Relaxed surfaces of CoNi3As4 (Pmma)

Miller indices refer to the conventional cell with roughly a = 5.0 Å, b = 3.6 Å, c = 12.4 Å. A slab's termination, or an adsorbate's site, needn't be the most stable one. Unless it was free, the lattice is the bulk crystal's, which may come from another functional.

A (001) slab (16 As, 4 Co and 12 Ni atoms), relaxed in r2SCAN with the first 16 atoms held:
32
Lattice="5.0093 0 0 0 7.1659 0 0 0 25.4107" pbc="T T F"
As 4.038 1.799 5.859
As 3.476 5.382 5.859
Ni 2.552 0.257 6.939
Ni 4.962 3.84 6.939
Ni 2.549 3.339 6.955
Ni 4.965 6.922 6.955
As 0.994 1.796 7.714
As 1.51 5.379 7.714
As 3.75 0.001 8.95
As 3.764 3.584 8.95
Ni 0 1.791 9.938
Ni 2.505 1.791 9.938
Ni 0 5.374 9.938
Ni 2.505 5.374 9.938
As 1.252 0 10.99
As 1.252 3.583 10.99
As 3.798 1.781 12.021
As 3.716 5.364 12.021
Co 2.51 0.032 12.962
Co 5.004 3.615 12.962
Co 2.516 3.529 13.065
Co 4.998 7.112 13.065
As 1.202 1.782 13.927
As 1.303 5.364 13.927
As 4.004 3.578 15.15
As 3.51 7.161 15.15
Ni 2.463 2.016 15.912
Ni 0.041 5.599 15.912
Ni 0.048 1.551 15.958
Ni 2.456 5.134 15.959
As 0.971 3.571 17.036
As 1.534 7.154 17.036

A (001) slab (16 As, 4 Co and 12 Ni atoms), relaxed in r2SCAN with the first 16 atoms held:
32
Lattice="5.0093 0 0 0 7.1659 0 0 0 25.4107" pbc="T T F"
As 0.974 3.578 5.856
As 1.53 7.161 5.856
Ni 0.047 1.558 6.95
Ni 2.461 2.018 6.963
Ni 2.458 5.14 6.95
Ni 0.044 5.601 6.963
As 3.998 3.581 7.738
As 3.515 7.164 7.737
As 1.247 1.792 8.969
As 1.258 5.375 8.969
Co 0 0 9.893
Co 2.505 0 9.893
Co 0 3.583 9.893
Co 2.505 3.583 9.893
As 3.757 1.791 10.883
As 3.757 5.374 10.883
As 1.248 0.004 11.924
As 1.256 3.587 11.924
Ni 0.004 1.789 12.935
Ni 2.501 5.372 12.935
Ni 2.498 1.801 12.961
Ni 0.006 5.384 12.961
As 3.745 0.003 13.944
As 3.769 3.586 13.944
As 0.991 1.799 15.179
As 1.513 5.382 15.179
Ni 2.549 3.341 15.937
Ni 4.965 6.924 15.937
Ni 2.551 0.261 15.957
Ni 4.963 3.844 15.957
As 4.036 1.803 17.036
As 3.478 5.386 17.036

A (001) slab with H added as an adsorbate (32 As, 8 Co, 1 H and 24 Ni atoms, net moment 1 μB), relaxed in r2SCAN with the first 32 atoms held:
65
Lattice="5.0093 7.1659 0 -5.0093 7.1659 0 0 0 25.4107" pbc="T T F"
As -0.971 1.799 5.859
As -1.534 5.382 5.859
As 3.476 5.382 5.859
As -0.971 8.965 5.859
Ni -0.047 3.84 6.939
Ni -2.457 7.423 6.939
Ni 2.552 7.423 6.939
Ni -0.047 11.005 6.939
Ni -0.044 6.922 6.955
Ni -2.46 10.505 6.955
Ni 2.549 10.505 6.955
Ni -0.044 14.088 6.955
As 0.994 1.796 7.714
As -3.499 5.379 7.714
As 1.51 5.379 7.714
As 0.994 8.962 7.714
As -1.246 3.584 8.95
As -1.259 7.167 8.95
As 3.75 7.167 8.95
As -1.246 10.75 8.95
Ni 0 1.791 9.938
Ni -2.505 5.374 9.938
Ni 0 5.374 9.938
Ni 2.505 5.374 9.938
Ni -2.505 8.957 9.938
Ni 0 8.957 9.938
Ni 2.505 8.957 9.938
Ni 0 12.54 9.938
As 1.252 3.583 10.99
As -3.757 7.166 10.99
As 1.252 7.166 10.99
As 1.252 10.749 10.99
As -1.223 1.784 12.033
As -1.299 5.341 12.021
As 3.702 5.397 12.022
As -1.23 8.953 12.015
Co 0.001 3.602 12.992
Co -0.02 7.106 13.035
Co -2.499 7.183 12.959
Co 2.489 7.221 12.997
Co -2.497 10.722 13.018
Co -0.019 10.803 12.958
Co 2.5 10.677 13.058
Co -0.01 14.301 13.091
As -3.692 5.36 13.94
As 1.303 5.368 13.947
As -3.728 8.954 13.976
As 1.143 8.964 13.972
As -1.416 7.127 15.106
As -1.151 10.785 15.096
As -1.048 3.55 15.158
As 3.493 7.198 15.178
Ni 0.035 5.513 15.929
Ni 2.395 9.186 15.946
Ni 0.014 12.736 15.889
Ni 0.067 1.566 15.963
Ni -2.544 5.177 15.975
Ni 2.438 5.227 16.001
Ni -0.05 8.871 16.087
Ni -2.499 9.049 16.083
As 1.028 3.551 17.065
As -3.57 7.085 17.082
As 1.417 7.193 17.058
H -1.269 8.953 17.148
As 0.999 10.838 17.078

A (001) slab with H added as an adsorbate (32 As, 8 Co, 1 H and 24 Ni atoms, net moment 1.3 μB), relaxed in r2SCAN with the first 32 atoms held:
65
Lattice="5.0093 7.1659 0 -5.0093 7.1659 0 0 0 25.4107" pbc="T T F"
As 0.974 3.578 5.856
As -3.479 7.161 5.856
As 1.53 7.161 5.856
As 0.974 10.744 5.856
Ni 0.047 1.558 6.95
Ni -2.551 5.14 6.95
Ni 2.458 5.14 6.95
Ni 0.044 5.601 6.963
Ni 0.047 8.723 6.95
Ni -2.548 9.184 6.963
Ni 2.461 9.184 6.963
Ni 0.044 12.767 6.963
As -1.011 3.581 7.738
As -1.494 7.164 7.737
As 3.515 7.164 7.737
As -1.011 10.746 7.738
As 1.247 1.792 8.969
As -3.752 5.375 8.969
As 1.258 5.375 8.969
As 1.247 8.958 8.969
Co 0 0 9.893
Co -2.505 3.583 9.893
Co 0 3.583 9.893
Co 2.505 3.583 9.893
Co -2.505 7.166 9.893
Co 0 7.166 9.893
Co 2.505 7.166 9.893
Co 0 10.749 9.893
As -1.252 1.791 10.883
As -1.252 5.374 10.883
As 3.757 5.374 10.883
As -1.252 8.957 10.883
As 1.297 3.619 11.923
As -3.731 7.171 11.924
As 1.282 7.175 11.941
As 1.29 10.726 11.922
Ni 0.028 1.813 12.894
Ni -2.498 5.356 12.94
Ni 0.009 8.94 12.944
Ni 0.027 12.532 12.921
Ni 0.018 5.407 12.956
Ni 2.53 5.402 12.991
Ni 2.518 8.949 13.036
Ni -2.498 8.982 12.979
As -1.203 3.592 13.941
As -1.212 10.758 13.95
As -1.287 7.165 13.971
As 3.842 7.177 13.974
As 1.125 1.858 15.111
As -3.56 5.319 15.129
As 1.574 5.448 15.218
As 0.98 8.918 15.19
Ni -0.002 3.865 15.938
Ni 2.567 10.467 15.912
Ni -2.431 10.605 15.944
Ni -0.066 6.892 15.951
Ni 2.626 7.494 15.964
Ni -0.022 10.92 15.966
Ni 0.06 14.229 16.043
Ni -2.506 7.284 16.067
As 3.587 5.429 17.05
As -1.048 8.94 17.05
As -0.935 1.889 17.062
As -1.508 5.29 17.057
H -3.738 7.183 17.113

A (001) slab with S added as an adsorbate (32 As, 8 Co, 24 Ni and 1 S atoms, net moment 0.8 μB), relaxed in r2SCAN with the first 32 atoms held:
65
Lattice="5.0093 7.1659 0 -5.0093 7.1659 0 0 0 25.4107" pbc="T T F"
As -0.971 1.799 5.859
As -1.534 5.382 5.859
As 3.476 5.382 5.859
As -0.971 8.965 5.859
Ni -0.047 3.84 6.939
Ni -2.457 7.423 6.939
Ni 2.552 7.423 6.939
Ni -0.047 11.005 6.939
Ni -0.044 6.922 6.955
Ni -2.46 10.505 6.955
Ni 2.549 10.505 6.955
Ni -0.044 14.088 6.955
As 0.994 1.796 7.714
As -3.499 5.379 7.714
As 1.51 5.379 7.714
As 0.994 8.962 7.714
As -1.246 3.584 8.95
As -1.259 7.167 8.95
As 3.75 7.167 8.95
As -1.246 10.75 8.95
Ni 0 1.791 9.938
Ni -2.505 5.374 9.938
Ni 0 5.374 9.938
Ni 2.505 5.374 9.938
Ni -2.505 8.957 9.938
Ni 0 8.957 9.938
Ni 2.505 8.957 9.938
Ni 0 12.54 9.938
As 1.252 3.583 10.99
As -3.757 7.166 10.99
As 1.252 7.166 10.99
As 1.252 10.749 10.99
As -1.199 1.786 12.019
As -1.261 5.357 12.021
As 3.728 5.359 12.022
As -1.187 8.961 12.022
Co -2.483 7.201 12.941
Co 0.014 3.606 13
Co 2.523 7.204 12.976
Co 0.016 10.784 13.006
Co 0.009 14.277 13.02
Co 0.015 7.121 13.06
Co -2.478 10.726 13.109
Co 2.533 10.669 13.105
As 1.21 1.772 13.928
As -3.693 5.373 13.925
As 1.249 5.378 14.022
As 1.164 8.941 14.016
As -1.461 7.16 15.036
As 3.794 7.158 15.076
As -1.002 3.657 15.189
As -1.004 10.664 15.191
Ni -2.493 5.245 15.943
Ni -2.507 9.077 15.898
Ni 2.537 9.097 15.907
Ni 0.097 12.573 15.942
Ni 0.084 1.75 15.994
Ni 2.543 5.213 15.958
Ni 0.082 5.729 16.132
Ni 0.072 8.601 16.142
As -3.656 7.164 17
As 1.146 10.687 17.044
As 1.146 3.628 17.055
As 1.92 7.166 17.251
S -0.208 7.16 17.904

A (001) slab with S added as an adsorbate (32 As, 8 Co, 24 Ni and 1 S atoms, net moment 1.3 μB), relaxed in r2SCAN with the first 32 atoms held:
65
Lattice="5.0093 7.1659 0 -5.0093 7.1659 0 0 0 25.4107" pbc="T T F"
As 0.974 3.578 5.856
As -3.479 7.161 5.856
As 1.53 7.161 5.856
As 0.974 10.744 5.856
Ni 0.047 1.558 6.95
Ni -2.551 5.14 6.95
Ni 2.458 5.14 6.95
Ni 0.044 5.601 6.963
Ni 0.047 8.723 6.95
Ni -2.548 9.184 6.963
Ni 2.461 9.184 6.963
Ni 0.044 12.767 6.963
As -1.011 3.581 7.738
As -1.494 7.164 7.737
As 3.515 7.164 7.737
As -1.011 10.746 7.738
As 1.247 1.792 8.969
As -3.752 5.375 8.969
As 1.258 5.375 8.969
As 1.247 8.958 8.969
Co 0 0 9.893
Co -2.505 3.583 9.893
Co 0 3.583 9.893
Co 2.505 3.583 9.893
Co -2.505 7.166 9.893
Co 0 7.166 9.893
Co 2.505 7.166 9.893
Co 0 10.749 9.893
As -1.252 1.791 10.883
As -1.252 5.374 10.883
As 3.757 5.374 10.883
As -1.252 8.957 10.883
As 1.326 3.607 11.925
As -3.706 7.162 11.931
As 1.319 7.151 11.936
As 1.316 10.765 11.923
Ni 0.05 1.806 12.873
Ni 0.032 5.397 12.902
Ni 0.038 8.944 12.904
Ni 0.031 12.532 12.906
Ni -2.479 5.393 13.017
Ni 2.545 5.351 13.034
Ni -2.47 8.976 13.045
Ni 2.544 8.972 12.977
As -1.168 3.594 13.93
As 3.826 7.18 13.932
As -1.222 7.175 14.035
As -1.185 10.738 14.033
As 1.068 1.842 15.047
As 1.294 8.935 15.062
As -3.479 5.467 15.246
As 1.644 5.282 15.268
Ni -2.376 3.505 15.923
Ni 0.043 3.804 15.94
Ni -4.947 7.097 15.918
Ni 0.083 6.918 15.963
Ni 2.646 7.26 15.97
Ni 0.088 10.871 15.979
Ni -2.355 7.587 16.137
Ni -2.357 10.349 16.12
As -1.075 1.831 17.002
As -1.414 5.422 17.042
As 3.738 5.353 17.042
As -0.53 8.912 17.259
S -2.655 8.977 17.936

A (001) slab (32 As, 8 Co and 24 Ni atoms, net moment 1.3 μB), relaxed in r2SCAN with the first 32 atoms held:
64
Lattice="5.0093 7.1659 0 -5.0093 7.1659 0 0 0 25.4107" pbc="T T F"
As -0.971 1.799 5.859
As -1.534 5.382 5.859
As 3.476 5.382 5.859
As -0.971 8.965 5.859
Ni -0.047 3.84 6.939
Ni -2.457 7.423 6.939
Ni 2.552 7.423 6.939
Ni -0.047 11.005 6.939
Ni -0.044 6.922 6.955
Ni -2.46 10.505 6.955
Ni 2.549 10.505 6.955
Ni -0.044 14.088 6.955
As 0.994 1.796 7.714
As -3.499 5.379 7.714
As 1.51 5.379 7.714
As 0.994 8.962 7.714
As -1.246 3.584 8.95
As -1.259 7.167 8.95
As 3.75 7.167 8.95
As -1.246 10.75 8.95
Ni 0 1.791 9.938
Ni -2.505 5.374 9.938
Ni 0 5.374 9.938
Ni 2.505 5.374 9.938
Ni -2.505 8.957 9.938
Ni 0 8.957 9.938
Ni 2.505 8.957 9.938
Ni 0 12.54 9.938
As 1.252 3.583 10.99
As -3.757 7.166 10.99
As 1.252 7.166 10.99
As 1.252 10.749 10.99
As -1.188 1.783 12.02
As -1.287 5.365 12.02
As 3.718 5.363 12.019
As -1.188 8.95 12.02
Co 0.004 3.623 12.984
Co -0.005 7.108 13.042
Co -2.493 7.214 12.975
Co 2.517 7.213 12.973
Co 0.003 10.796 12.982
Co -0.005 14.268 13.041
Co -2.485 10.684 13.065
Co 2.524 10.686 13.065
As 1.182 1.775 13.945
As -3.7 5.372 13.945
As 1.308 5.373 13.947
As 1.183 8.944 13.945
As -1.429 7.161 15.148
As -1.016 3.586 15.169
As 3.583 7.167 15.151
As -1.029 10.743 15.168
Ni 0.063 5.564 15.95
Ni -2.533 9.124 15.91
Ni 2.478 9.141 15.911
Ni 0.06 12.715 15.939
Ni 0.056 1.611 16.001
Ni -2.528 5.19 15.969
Ni 2.481 5.196 15.974
Ni 0.058 8.765 16.002
As 1.048 3.584 17.056
As -3.505 7.16 17.052
As 1.524 7.17 17.056
As 1.039 10.742 17.056
